Relaxed point defects in In3AsSe6 (P-1)

Each is one defect in a periodic cell, named by the atoms that it adds and removes. Nearby atoms may have rearranged, and its site needn't be the most stable one. Unless it was free, the lattice is the bulk crystal's, which may come from another functional.

One Se vacancy (As6In18Se35, charge +2), loosely relaxed in r2SCAN+rVV10:
59
Lattice="12.1257 -0.289 0.0407 5.9252 11.011 0.1483 -4.7269 -4.3194 12.0358" pbc="T T T"
Se 6.949 10.034 1.229
In 3.712 1.752 1.429
Se 15.234 9.793 1.367
In 11.815 1.149 1.46
In 7.893 1.3 1.476
Se 1.602 3.254 1.683
Se 9.861 2.966 1.758
Se 5.879 3.134 1.753
Se 9.458 6.481 1.769
Se 13.465 6.452 1.834
Se 5.329 6.696 1.847
As 13.499 8.81 2.88
As 5.495 9.035 2.89
As 9.422 8.789 2.982
In 7.392 5.978 3.289
In 11.435 6.016 3.463
In 3.289 6.298 3.516
Se 3.664 0.617 3.827
Se 7.654 0.508 4.048
Se -0.427 0.698 4.068
In 1.628 2.409 4.297
In 9.731 2.253 4.386
In 5.738 2.35 4.364
Se 7.461 8.44 4.405
Se 10.912 8.207 4.748
Se 14.817 8.21 4.782
Se 3.653 4.192 4.949
Se 11.765 4.015 5.032
Se 7.732 4.153 5.027
Se 1.548 2.338 7.196
Se 5.622 2.275 7.25
Se 9.618 2.181 7.283
Se 6.324 -2.031 7.539
Se -1.638 -1.814 7.483
Se 2.17 -1.886 7.642
In 3.55 4.157 7.789
In 11.663 3.981 7.884
In 7.641 4.053 7.974
Se 5.67 5.906 7.992
Se 13.747 5.722 8.155
Se 9.686 5.801 8.196
In 9.98 0.109 8.774
In 5.938 0.227 8.763
In 1.913 0.424 8.853
As -0.08 -2.397 9.208
As 7.832 -2.624 9.308
As 3.815 -2.518 9.33
Se 3.923 -0.178 10.431
Se 7.94 -0.249 10.403
Se -0.153 -0.106 10.406
Se 3.48 3.47 10.425
Se 11.551 3.24 10.496
In 5.472 5.172 10.537
Se 7.469 3.516 10.722
In 1.433 5.204 10.711
In 9.624 5.082 10.84
Se 6.265 -3.657 10.949
Se 2.287 -3.579 11.056
Se -1.617 -3.62 11.152

One Se vacancy (As6In18Se35, charge -2), loosely relaxed in r2SCAN+rVV10:
59
Lattice="12.1257 -0.289 0.0407 5.9252 11.011 0.1483 -4.7269 -4.3194 12.0358" pbc="T T T"
Se 15.092 9.835 1.327
Se 11.072 9.89 1.307
Se 7.039 10.006 1.305
In 3.714 1.245 1.428
In 7.762 1.198 1.44
In 11.816 1.108 1.47
Se 5.729 2.938 1.713
Se 9.779 2.862 1.774
Se 1.723 3.027 1.78
Se 13.447 6.473 1.817
Se 9.395 6.565 1.77
Se 5.303 6.662 1.761
As 13.54 8.808 3.033
As 9.5 8.884 2.984
As 5.453 9.009 2.963
In 7.325 6.119 3.342
In 11.396 6.005 3.391
In 3.307 6.208 3.427
Se 11.621 0.342 4.103
Se 3.583 0.508 4.096
Se 7.605 0.453 4.09
In 9.674 2.233 4.419
In 1.599 2.312 4.425
In 5.638 2.276 4.354
Se 10.992 8.167 4.742
Se 6.931 8.283 4.718
Se 15.042 8.103 4.792
Se 11.762 4.002 4.936
Se 7.655 4.128 4.901
Se 3.634 4.157 4.94
Se 9.56 2.169 7.204
Se 5.591 2.25 7.225
Se 1.53 2.214 7.265
Se 2.352 -1.839 7.43
Se 6.455 -1.858 7.524
Se -1.671 -1.371 7.645
In 11.728 3.893 7.816
In 3.601 4.091 7.841
In 7.74 4.089 7.822
Se 5.734 5.834 7.988
Se 1.693 5.954 7.999
Se 9.85 5.827 8.112
In 5.825 0.279 8.843
As -0.063 -2.359 9.036
In 1.27 0.12 9.09
As 3.788 -2.439 9.2
As 7.996 -2.361 9.284
In 10.425 0.554 9.305
Se 3.713 -0.154 10.38
Se 7.882 -0.156 10.462
Se 11.678 3.386 10.518
Se 7.599 3.453 10.475
Se 3.559 3.574 10.489
In 9.645 5.113 10.728
In 5.6 5.259 10.672
In 1.578 5.397 10.67
Se 2.277 -3.579 10.885
Se 6.406 -3.581 10.935
Se -1.652 -3.388 10.868

One Se vacancy (As6In18Se35, charge -1, atomic moments summing to 0.6 μB), relaxed in r2SCAN+rVV10:
59
Lattice="12.1257 -0.289 0.0407 5.9252 11.011 0.1483 -4.7269 -4.3194 12.0358" pbc="T T T"
Se 15.092 9.84 1.324
Se 11.062 9.912 1.319
Se 7.019 10.009 1.301
In 3.717 1.26 1.435
In 11.81 1.099 1.478
In 7.764 1.194 1.47
Se 5.738 2.947 1.717
Se 9.783 2.859 1.779
Se 1.721 3.03 1.766
Se 13.447 6.466 1.805
Se 9.397 6.572 1.77
Se 5.333 6.651 1.768
As 13.528 8.786 3.01
As 9.493 8.884 2.995
As 5.449 8.987 2.96
In 11.399 6.004 3.392
In 7.353 6.106 3.367
In 3.318 6.204 3.407
Se 11.642 0.333 4.119
Se 7.601 0.45 4.124
Se 3.591 0.524 4.114
In 9.688 2.188 4.417
In 1.607 2.332 4.401
In 5.646 2.289 4.357
Se 10.995 8.175 4.739
Se 6.938 8.281 4.714
Se 15.015 8.093 4.768
Se 11.753 3.997 4.942
Se 7.685 4.114 4.939
Se 3.656 4.179 4.952
Se 1.577 2.281 7.239
Se 9.643 2.168 7.252
Se 5.637 2.344 7.277
Se 2.256 -1.812 7.479
Se 6.409 -1.795 7.532
Se -1.71 -1.579 7.523
In 11.745 3.933 7.817
In 3.581 4.144 7.837
In 7.766 4.122 7.844
Se 1.683 6.007 8.025
Se 9.833 5.853 8.108
Se 5.751 5.954 8.077
In 5.885 0.345 8.896
As -0.143 -2.523 9.026
In 1.297 0.218 9.005
In 10.439 0.342 9.08
As 3.76 -2.401 9.231
As 7.954 -2.426 9.249
Se 8.041 -0.174 10.427
Se 3.699 -0.112 10.377
Se 11.658 3.359 10.493
Se 7.606 3.463 10.48
Se 3.531 3.556 10.467
In 9.648 5.127 10.739
In 5.571 5.206 10.743
In 1.55 5.383 10.693
Se 2.278 -3.554 10.902
Se 6.374 -3.567 10.927
Se -1.74 -3.452 10.872

One As vacancy (As5In18Se36, charge -3), relaxed in r2SCAN+rVV10:
59
Lattice="12.1257 -0.289 0.0407 5.9252 11.011 0.1483 -4.7269 -4.3194 12.0358" pbc="T T T"
In 3.54 1.142 1.41
Se 15.074 9.738 1.423
Se 6.973 9.924 1.421
Se 11.047 9.851 1.355
In 11.648 0.945 1.52
In 7.637 1.057 1.483
Se 13.389 6.374 1.716
Se 9.346 6.478 1.737
Se 5.332 6.595 1.748
Se 5.61 2.816 1.778
Se 1.555 2.932 1.827
Se 9.665 2.736 1.896
As 13.498 8.675 3.006
As 9.482 8.803 3
As 5.417 8.866 3.03
In 11.368 5.9 3.333
In 3.271 6.064 3.297
In 7.344 6.013 3.372
Se 3.479 0.41 4.12
Se 7.53 0.31 4.189
Se -0.543 0.517 4.205
In 5.565 2.133 4.379
In 1.528 2.258 4.447
In 9.617 2.045 4.514
Se 10.939 8.023 4.746
Se 14.951 7.879 4.757
Se 6.909 8.128 4.783
Se 7.638 4.004 4.936
Se 3.622 4.092 4.907
Se 11.707 3.949 4.953
Se 5.686 2.313 7.247
Se 9.733 2.313 7.345
Se 1.629 2.414 7.283
Se 2.491 -1.641 7.429
Se -2.21 -1.428 7.369
Se 6.233 -1.815 7.538
In 11.811 4.146 7.841
In 3.733 4.281 7.799
In 7.729 4.264 7.818
Se 5.763 6.048 7.925
Se 1.79 6.161 7.926
Se 9.843 6.008 7.952
In 1.87 0.353 8.933
In 6.035 0.4 8.906
As 8.172 -2.379 8.954
In 10.252 0.28 8.966
As 3.992 -2.389 9.135
Se 8.072 -0.188 10.428
Se 3.638 3.685 10.411
Se 7.708 3.655 10.433
Se 4.017 -0.128 10.474
Se 11.782 3.611 10.457
Se -0.008 0.241 10.616
In 5.703 5.447 10.607
In 9.827 5.386 10.69
In 1.778 5.647 10.675
Se -1.849 -3.515 10.903
Se 2.264 -3.517 10.91
Se 6.251 -3.631 11.004

One As vacancy (As5In18Se36, charge -2, atomic moments summing to 0.6 μB), loosely relaxed in r2SCAN+rVV10:
59
Lattice="12.1257 -0.289 0.0407 5.9252 11.011 0.1483 -4.7269 -4.3194 12.0358" pbc="T T T"
In 3.54 1.114 1.422
Se 15.071 9.703 1.411
Se 11.059 9.841 1.359
Se 7.017 9.93 1.435
In 11.656 0.926 1.507
In 7.628 1.041 1.488
Se 5.602 2.809 1.748
Se 13.412 6.37 1.738
Se 9.36 6.478 1.736
Se 9.671 2.722 1.819
Se 1.555 2.923 1.782
Se 5.35 6.603 1.773
As 13.503 8.66 3.019
As 9.489 8.794 3.004
As 5.439 8.878 3.037
In 11.376 5.904 3.334
In 3.294 6.087 3.325
In 7.366 6.022 3.379
Se 3.488 0.409 4.133
Se 7.537 0.32 4.177
Se -0.543 0.526 4.192
In 5.568 2.139 4.355
In 9.622 2.067 4.446
In 1.538 2.262 4.394
Se 14.98 7.909 4.771
Se 10.941 8.016 4.757
Se 6.927 8.141 4.786
Se 11.714 3.94 4.936
Se 7.65 4.003 4.924
Se 3.632 4.09 4.896
Se 5.7 2.299 7.24
Se 1.674 2.429 7.237
Se 9.736 2.345 7.306
Se 2.298 -1.714 7.546
Se -2.183 -1.497 7.476
Se 6.174 -1.836 7.551
In 11.867 4.117 7.814
In 7.742 4.24 7.814
In 3.791 4.286 7.779
Se 1.819 6.146 7.937
Se 5.812 6.055 7.923
Se 9.888 5.972 8.049
In 10.08 0.315 8.911
In 1.846 0.419 8.904
In 5.952 0.383 8.91
As 8.097 -2.417 8.98
As 3.909 -2.421 9.177
Se 7.988 -0.21 10.444
Se 7.715 3.589 10.433
Se 3.718 3.674 10.399
Se 3.918 -0.108 10.483
Se 11.876 3.559 10.459
Se -0.109 0.824 10.568
In 5.769 5.466 10.607
In 9.769 5.31 10.74
In 1.959 5.672 10.69
Se 2.217 -3.554 10.926
Se -1.809 -3.491 10.886
Se 6.221 -3.801 10.986

One In vacancy (As6In17Se36, charge -3), loosely relaxed in r2SCAN+rVV10:
59
Lattice="12.1257 -0.289 0.0407 5.9252 11.011 0.1483 -4.7269 -4.3194 12.0358" pbc="T T T"
Se 15.132 9.915 1.246
Se 11.006 9.947 1.346
Se 6.978 10.039 1.279
In 11.68 1.001 1.518
In 7.781 1.126 1.541
In 3.631 1.218 1.569
Se 9.764 2.87 1.748
Se 1.64 2.969 1.722
Se 5.721 2.874 1.751
Se 5.332 6.635 1.764
Se 9.436 6.565 1.79
Se 13.333 6.22 1.906
As 13.237 8.365 3.044
As 9.628 8.669 2.984
As 5.332 8.966 2.997
In 3.271 6.141 3.318
In 7.425 6.179 3.328
Se 11.589 0.315 4.168
Se 7.66 0.539 4.205
Se 3.507 0.633 4.236
In 5.655 2.287 4.391
In 9.743 2.321 4.405
In 1.518 2.447 4.406
Se 11.268 8.136 4.602
Se 14.976 8.041 4.697
Se 6.764 8.236 4.763
Se 11.782 4.062 4.994
Se 3.694 4.223 4.976
Se 7.685 4.177 4.969
Se 9.619 2.212 7.311
Se 1.631 2.372 7.303
Se 5.65 2.351 7.302
Se 6.386 -1.836 7.448
Se -1.639 -1.62 7.42
Se 2.382 -1.739 7.456
In 11.739 4.021 7.688
In 7.692 4.169 7.85
In 3.633 4.271 7.806
Se 13.811 5.809 8.112
Se 9.773 5.893 8.122
Se 5.729 5.999 8.078
In 10.021 0.213 8.848
In 5.982 0.314 8.819
In 1.978 0.399 8.863
As 7.877 -2.558 9.218
As 3.838 -2.496 9.22
As -0.177 -2.378 9.182
Se 7.985 -0.231 10.446
Se -0.091 -0.067 10.423
Se 11.646 3.375 10.357
Se 3.57 3.598 10.418
Se 3.984 -0.161 10.463
Se 7.603 3.523 10.487
In 1.521 5.334 10.719
In 9.667 5.166 10.785
In 5.583 5.266 10.751
Se 6.333 -3.568 10.856
Se 2.245 -3.465 10.881
Se -1.732 -3.402 10.875

One interstitial Se atom (As6In18Se37, charge -2), loosely relaxed in r2SCAN+rVV10:
61
Lattice="12.1257 -0.289 0.0407 5.9252 11.011 0.1483 -4.7269 -4.3194 12.0358" pbc="T T T"
Se 11.191 10.236 1.086
Se 15.165 9.898 1.289
Se 7.043 10.119 1.263
In 7.624 1.123 1.434
In 3.494 1.238 1.368
In 11.636 0.875 1.532
Se 5.616 2.935 1.713
Se 1.503 2.989 1.737
Se 9.359 6.435 1.69
Se 13.475 6.38 1.704
Se 9.726 2.754 1.771
Se 5.363 6.714 1.831
As 13.33 8.74 2.789
As 9.445 8.879 2.846
In 11.395 5.916 3.239
In 7.352 5.964 3.394
In 3.312 6.141 3.473
As 5.456 8.545 3.687
Se 3.485 0.421 4.036
Se 7.485 0.379 4.097
Se 11.556 0.302 4.294
In 5.536 2.197 4.28
In 1.472 2.283 4.336
In 9.607 2.122 4.389
Se 11.143 8.21 4.485
Se 14.664 8.087 4.632
Se 7.816 8.291 4.571
Se 3.476 3.992 4.924
Se 11.679 4.027 4.95
Se 7.655 3.982 4.972
Se 5.228 6.896 5.429
Se 9.709 2.272 7.293
Se 1.56 2.418 7.302
Se 5.644 2.359 7.251
Se 6.416 -1.714 7.391
Se -1.711 -1.55 7.432
Se 2.345 -1.586 7.47
In 11.78 4.146 7.839
In 3.641 4.19 7.863
In 7.753 4.161 7.88
Se 9.79 5.956 8.021
Se 1.771 6.113 8.021
Se 5.761 5.954 8.295
In 5.956 0.373 8.831
In 10.016 0.289 8.88
In 1.888 0.475 8.941
As 7.87 -2.479 9.164
As 3.87 -2.365 9.167
As -0.278 -2.317 9.221
Se 7.963 -0.214 10.444
Se 11.716 3.481 10.441
Se 3.966 -0.108 10.476
Se -0.151 0.018 10.512
Se 7.75 3.46 10.478
Se 3.558 3.555 10.492
In 9.719 5.259 10.737
Se 6.295 -3.539 10.816
Se 2.338 -3.401 10.796
Se -1.904 -3.326 10.762
In 5.635 5.151 10.799
In 1.629 5.461 10.758

One interstitial Se atom (As6In18Se37, charge -1, atomic moments summing to 0.7 μB), loosely relaxed in r2SCAN+rVV10:
61
Lattice="12.1257 -0.289 0.0407 5.9252 11.011 0.1483 -4.7269 -4.3194 12.0358" pbc="T T T"
Se 11.138 10.105 1.142
Se 7.042 10.094 1.239
Se 15.148 9.842 1.309
In 3.557 1.263 1.413
In 11.73 0.927 1.531
In 7.701 1.138 1.456
Se 9.482 6.461 1.609
Se 5.67 2.917 1.72
Se 13.486 6.389 1.672
Se 9.773 2.769 1.798
Se 1.57 3.025 1.763
Se 5.377 6.687 1.796
As 13.386 8.721 2.804
As 9.533 8.802 2.778
In 7.441 5.925 3.218
In 11.458 5.899 3.27
In 3.315 6.154 3.397
As 5.481 8.674 3.496
Se 7.525 0.38 4.109
Se 3.521 0.457 4.06
Se -0.51 0.589 4.227
In 5.574 2.217 4.313
In 9.63 2.103 4.412
In 1.545 2.309 4.368
Se 7.727 8.226 4.525
Se 11.099 8.166 4.518
Se 14.664 8.02 4.683
Se 7.659 4.044 4.935
Se 3.557 4.098 4.94
Se 11.698 3.997 4.961
Se 5.36 7.25 5.452
Se 5.637 2.352 7.234
Se 9.677 2.279 7.285
Se 1.56 2.432 7.276
Se 6.358 -1.78 7.45
Se 2.329 -1.644 7.472
Se -1.815 -1.53 7.504
In 11.75 4.143 7.843
In 3.627 4.211 7.847
In 7.718 4.169 7.869
Se 9.761 5.95 8.043
Se 1.729 6.116 8.065
Se 5.722 5.955 8.236
In 5.917 0.361 8.823
In 9.94 0.323 8.93
In 1.869 0.458 8.888
As 7.834 -2.49 9.224
As 3.828 -2.393 9.201
As -0.303 -2.285 9.234
Se 11.66 3.443 10.439
Se 7.89 -0.201 10.483
Se 3.917 -0.112 10.463
Se -0.167 0.02 10.489
Se 3.526 3.536 10.465
Se 7.675 3.463 10.465
In 9.663 5.219 10.744
Se -1.857 -3.354 10.822
In 5.569 5.169 10.767
In 1.57 5.415 10.763
Se 6.252 -3.566 10.875
Se 2.283 -3.453 10.859

One interstitial As atom (As7In18Se36, charge +5), relaxed in r2SCAN+rVV10:
61
Lattice="12.1257 -0.289 0.0407 5.9252 11.011 0.1483 -4.7269 -4.3194 12.0358" pbc="T T T"
Se 15.32 10.209 0.956
Se 11.104 10.087 1.167
Se 7.219 9.976 1.325
In 3.734 1.345 1.367
In 7.774 1.465 1.383
In 11.85 1.27 1.565
Se 13.699 6.289 1.658
Se 9.608 6.533 1.72
Se 5.529 6.68 1.734
Se 9.841 3.073 1.763
Se 5.656 3.036 1.862
Se 1.805 3.06 1.854
As 9.852 8.784 2.724
As 5.501 9.084 2.799
As 13.79 8.532 2.851
In 11.652 5.747 3.206
In 3.537 6.016 3.327
In 7.513 6.13 3.319
Se 7.648 0.521 3.953
Se 11.607 0.345 4.079
Se 11.792 8.265 4.239
In 9.674 2.254 4.34
Se 3.457 0.443 4.364
In 1.508 2.38 4.478
In 5.86 2.409 4.484
Se 15.186 7.947 4.677
Se 6.77 8.257 4.828
Se 11.736 4.016 5.049
Se 3.676 4.059 4.979
Se 7.806 4.247 5.01
As 3.05 -1.766 5.239
Se 9.635 2.257 7.248
Se 5.611 2.319 7.257
Se 1.513 2.42 7.296
Se 6.209 -1.876 7.479
Se 2.101 -1.763 7.589
Se -2.313 -1.727 7.683
In 3.572 4.224 7.845
In 7.607 4.109 7.902
In 11.655 4.021 7.988
Se 5.634 5.957 8.073
Se 9.685 5.875 8.166
Se 13.725 5.744 8.29
In 5.899 0.336 8.844
In 9.855 0.397 8.976
In 1.838 0.542 8.996
As 7.832 -2.511 9.131
As 3.802 -2.507 9.278
As -0.48 -2.379 9.29
Se -0.276 -0.09 10.45
Se 3.868 -0.174 10.452
Se 7.841 -0.249 10.501
Se 3.526 3.42 10.453
Se 7.47 3.384 10.527
Se 11.512 3.235 10.556
In 5.476 5.167 10.648
In 9.465 5.027 10.707
In 1.49 5.092 10.818
Se -1.894 -3.455 10.911
Se 2.105 -3.439 10.896
Se 6.137 -3.907 11.285

One interstitial As atom (As7In18Se36, charge +3), loosely relaxed in r2SCAN+rVV10:
61
Lattice="12.1257 -0.289 0.0407 5.9252 11.011 0.1483 -4.7269 -4.3194 12.0358" pbc="T T T"
Se 15.02 9.717 1.233
Se 6.907 9.971 1.317
In 11.863 1.223 1.411
In 7.791 1.427 1.383
In 3.705 1.696 1.366
Se 11.263 9.798 1.376
Se 9.852 3.01 1.624
Se 5.799 3.215 1.642
Se 1.644 3.303 1.681
Se 13.213 6.483 1.731
Se 5.184 6.735 1.746
Se 9.288 6.599 1.851
As 13.235 8.847 2.61
As 5.178 9.085 2.804
As 9.524 8.936 2.956
In 3.103 6.192 3.292
In 7.199 6.139 3.351
In 11.268 6.063 3.521
Se 3.626 0.676 3.84
Se 7.614 0.572 3.935
Se 11.64 0.451 4.017
In 9.687 2.29 4.218
In 1.626 2.439 4.29
In 5.694 2.427 4.262
Se 10.869 8.272 4.804
Se 6.701 8.384 4.75
Se 3.66 4.264 4.935
Se 14.907 8.032 4.858
Se 11.727 4.015 4.983
Se 7.705 4.199 4.957
As 4.672 7.556 6.046
Se 9.719 2.122 7.189
Se 1.63 2.339 7.163
Se 5.674 2.284 7.164
Se 6.439 -2.012 7.506
Se -1.402 -1.65 7.518
Se 2.292 -1.971 7.56
In 7.778 3.996 7.843
In 11.773 3.988 7.82
In 3.675 4.074 7.891
Se 9.802 5.801 8.098
Se 1.775 5.962 8.127
Se 5.82 5.833 8.278
In 5.973 0.243 8.698
In 1.944 0.333 8.723
In 10.018 0.476 9.101
As 0.042 -2.554 9.293
As 7.918 -2.628 9.287
As 3.931 -2.531 9.258
Se 3.951 -0.181 10.343
Se 7.923 -0.286 10.426
Se -0.077 -0.178 10.381
Se 11.655 3.217 10.416
Se 7.667 3.269 10.461
Se 3.551 3.376 10.51
In 9.65 4.994 10.672
In 1.561 5.176 10.741
In 5.621 4.95 10.829
Se 6.377 -3.692 10.922
Se 2.363 -3.58 10.951
Se -1.624 -3.625 11.055

One interstitial In atom (As6In19Se36, charge +3), loosely relaxed in r2SCAN+rVV10:
61
Lattice="12.1257 -0.289 0.0407 5.9252 11.011 0.1483 -4.7269 -4.3194 12.0358" pbc="T T T"
Se 15.037 9.747 1.281
Se 6.907 9.961 1.326
In 7.888 1.291 1.45
Se 11.154 9.863 1.444
In 11.892 1.158 1.499
In 3.867 1.472 1.491
Se 13.175 6.578 1.545
Se 5.202 6.677 1.591
Se 5.904 3.103 1.713
Se 9.915 2.929 1.752
Se 1.814 3.168 1.847
Se 9.336 6.602 1.753
As 13.365 8.809 2.821
As 5.234 8.94 2.784
In 3.031 5.931 2.968
As 9.516 8.832 2.99
In 7.217 5.951 3.153
In 11.351 5.949 3.365
Se 7.665 0.474 4.037
Se -0.454 0.588 4.07
Se 3.699 0.697 4.077
In 9.771 2.162 4.367
In 1.595 2.253 4.413
In 5.798 2.403 4.362
Se 6.789 8.145 4.624
Se 10.97 8.123 4.729
Se 14.637 7.556 4.766
Se 7.858 4.158 4.907
Se 4.023 4.52 4.945
Se 11.842 3.989 4.957
In 4.735 7.114 5.92
Se 9.689 2.226 7.227
Se 1.602 2.417 7.185
Se 5.66 2.35 7.221
Se 6.376 -1.902 7.538
Se 2.294 -1.846 7.516
Se -1.648 -1.661 7.54
In 7.722 4.152 7.739
In 11.709 4.134 7.773
In 3.612 4.097 7.915
Se 9.74 5.929 8.044
Se 1.733 6.037 8.109
Se 5.676 5.962 8.091
In 1.963 0.403 8.75
In 5.993 0.34 8.798
In 10.015 0.315 8.904
As 3.884 -2.439 9.244
As 7.881 -2.538 9.292
As -0.094 -2.338 9.276
Se 3.951 -0.115 10.399
Se -0.075 -0.039 10.404
Se 11.554 3.355 10.374
Se 7.488 3.549 10.367
Se 7.973 -0.217 10.466
Se 3.501 3.52 10.524
In 9.578 5.152 10.676
In 1.454 5.279 10.729
Se 6.344 -3.608 10.959
Se -1.66 -3.468 11.035
Se 2.32 -3.497 10.962
In 5.494 5.158 10.971

One interstitial In atom (As6In19Se36, charge +1), relaxed in r2SCAN+rVV10:
61
Lattice="12.1257 -0.289 0.0407 5.9252 11.011 0.1483 -4.7269 -4.3194 12.0358" pbc="T T T"
Se 6.989 10.026 1.068
Se 14.742 9.557 1.175
Se 10.938 9.684 1.287
In 12.113 1.213 1.409
In 8.064 1.139 1.517
In 4.045 1.246 1.478
Se 4.994 6.286 1.467
Se 12.944 6.448 1.616
Se 8.954 6.582 1.749
Se 6.058 2.859 1.797
Se 2.064 3.108 1.796
Se 10.05 2.862 1.862
In 4.883 8.849 2.032
In 2.887 5.733 2.964
As 9.33 8.814 2.954
As 13.091 8.514 3.056
In 10.944 5.72 3.236
In 6.857 6.075 3.344
Se -0.059 0.684 4.022
Se 3.888 0.468 4.1
Se 7.962 0.357 4.166
In 5.988 2.169 4.448
In 10.02 2.076 4.497
In 2.018 2.315 4.483
Se 10.892 7.968 4.639
As 4.588 9.271 4.575
Se 14.582 7.434 4.737
Se 11.923 4.034 4.914
Se 3.894 4.214 4.876
Se 7.846 4.172 4.861
Se 6.451 7.886 5.132
Se 9.701 2.295 7.233
Se 5.637 2.361 7.196
Se 1.583 2.485 7.208
Se 6.483 -1.758 7.501
Se 2.453 -1.659 7.467
Se -1.737 -1.656 7.595
In 7.604 4.305 7.617
In 11.677 4.242 7.673
In 3.588 4.34 7.679
Se 9.705 6.028 7.88
Se 13.79 5.925 8.01
Se 5.631 6.067 8.044
In 10.117 0.339 8.848
In 6.084 0.437 8.828
In 2.059 0.514 8.804
As 3.978 -2.351 9.195
As -0.1 -2.283 9.236
As 7.956 -2.434 9.284
Se 7.559 3.534 10.246
Se 11.579 3.497 10.297
Se 3.46 3.568 10.285
Se 4.055 -0.084 10.435
Se 0.007 0.021 10.405
Se 8.079 -0.126 10.465
In 9.552 5.224 10.483
In 1.506 5.431 10.541
In 5.494 5.189 10.614
Se 6.354 -3.461 10.946
Se 2.451 -3.434 10.945
Se -1.58 -3.378 10.97

One interstitial In atom (As6In19Se36, charge +2, atomic moments summing to 0.6 μB), loosely relaxed in r2SCAN+rVV10:
61
Lattice="12.1257 -0.289 0.0407 5.9252 11.011 0.1483 -4.7269 -4.3194 12.0358" pbc="T T T"
Se 15.061 9.743 1.27
Se 6.923 9.965 1.305
Se 11.093 9.909 1.374
In 11.914 1.167 1.509
In 7.877 1.263 1.46
In 3.836 1.406 1.482
Se 13.182 6.544 1.548
Se 5.218 6.687 1.633
Se 5.869 3.051 1.737
Se 9.326 6.613 1.733
Se 9.898 2.915 1.75
Se 1.827 3.165 1.783
As 13.369 8.75 2.773
As 5.262 8.96 2.821
In 3.035 5.95 3.024
As 9.494 8.889 2.98
In 7.246 5.979 3.174
In 11.317 5.982 3.364
Se 7.687 0.458 4.056
Se -0.385 0.648 4.076
Se 3.681 0.607 4.092
In 9.778 2.161 4.364
In 5.772 2.323 4.367
In 1.7 2.369 4.409
Se 6.847 8.179 4.628
Se 14.734 7.723 4.687
Se 10.975 8.168 4.705
Se 11.815 4.022 4.948
Se 7.79 4.143 4.91
Se 3.831 4.347 4.967
In 4.754 7.102 5.947
Se 9.696 2.227 7.223
Se 5.654 2.323 7.229
Se 1.559 2.396 7.214
Se 6.372 -1.91 7.532
Se 2.309 -1.803 7.529
Se -1.643 -1.63 7.535
In 7.726 4.115 7.766
In 11.719 4.14 7.773
In 3.598 4.095 7.874
Se 5.714 5.937 8.138
Se 9.736 5.92 8.055
Se 1.737 6.068 8.087
In 5.998 0.319 8.807
In 1.957 0.419 8.81
In 10.021 0.323 8.913
As 3.881 -2.444 9.249
As 7.89 -2.557 9.276
As -0.123 -2.335 9.288
Se 3.964 -0.128 10.426
Se -0.088 -0.035 10.441
Se 11.567 3.368 10.372
Se 7.513 3.509 10.395
Se 7.981 -0.217 10.467
Se 3.492 3.51 10.491
In 9.575 5.143 10.69
In 1.474 5.293 10.714
In 5.487 5.158 10.903
Se 6.357 -3.599 10.96
Se 2.314 -3.5 10.961
Se -1.704 -3.445 10.983

Se in place of one In atom (As6In17Se37, charge +1), loosely relaxed in r2SCAN+rVV10:
60
Lattice="12.1257 -0.289 0.0407 5.9252 11.011 0.1483 -4.7269 -4.3194 12.0358" pbc="T T T"
Se 11.059 9.898 1.296
Se 15.135 9.863 1.312
Se 7.047 10.015 1.334
In 3.713 1.202 1.444
In 7.754 1.212 1.457
Se 11.704 0.917 1.592
Se 1.398 2.821 1.71
Se 5.668 2.955 1.748
Se 9.844 2.838 1.784
Se 13.473 6.441 1.764
Se 9.422 6.539 1.779
Se 5.385 6.64 1.767
As 13.568 8.796 2.993
As 5.468 8.921 2.999
As 9.529 8.852 2.996
In 11.454 5.994 3.381
In 7.394 6.087 3.386
In 3.338 6.213 3.365
Se 7.6 0.438 4.085
Se 3.545 0.541 4.094
Se -0.473 0.592 4.182
In 9.68 2.173 4.416
In 5.623 2.276 4.37
In 1.585 2.347 4.466
Se 15.055 8.096 4.745
Se 6.968 8.247 4.74
Se 11.068 8.182 4.714
Se 7.682 4.072 4.94
Se 3.602 4.178 4.9
Se 11.733 3.992 4.973
Se 5.598 2.34 7.24
Se 9.673 2.249 7.257
Se 1.573 2.431 7.28
Se 6.381 -1.873 7.512
Se 2.398 -1.766 7.485
Se -1.695 -1.658 7.467
In 7.655 4.152 7.837
In 11.703 4.093 7.864
In 3.606 4.252 7.858
Se 13.787 5.807 8.117
Se 9.726 5.893 8.092
Se 5.69 5.974 8.073
In 10.029 0.249 8.818
In 5.953 0.329 8.793
In 1.942 0.4 8.816
As 7.927 -2.496 9.247
As -0.189 -2.349 9.214
As 3.874 -2.453 9.255
Se 7.984 -0.183 10.407
Se 3.949 -0.134 10.442
Se -0.106 -0.036 10.409
Se 11.615 3.401 10.478
Se 7.565 3.457 10.451
Se 3.497 3.582 10.482
In 9.583 5.13 10.748
In 5.553 5.213 10.727
In 1.503 5.378 10.737
Se 2.279 -3.51 10.92
Se -1.755 -3.415 10.888
Se 6.38 -3.511 10.979
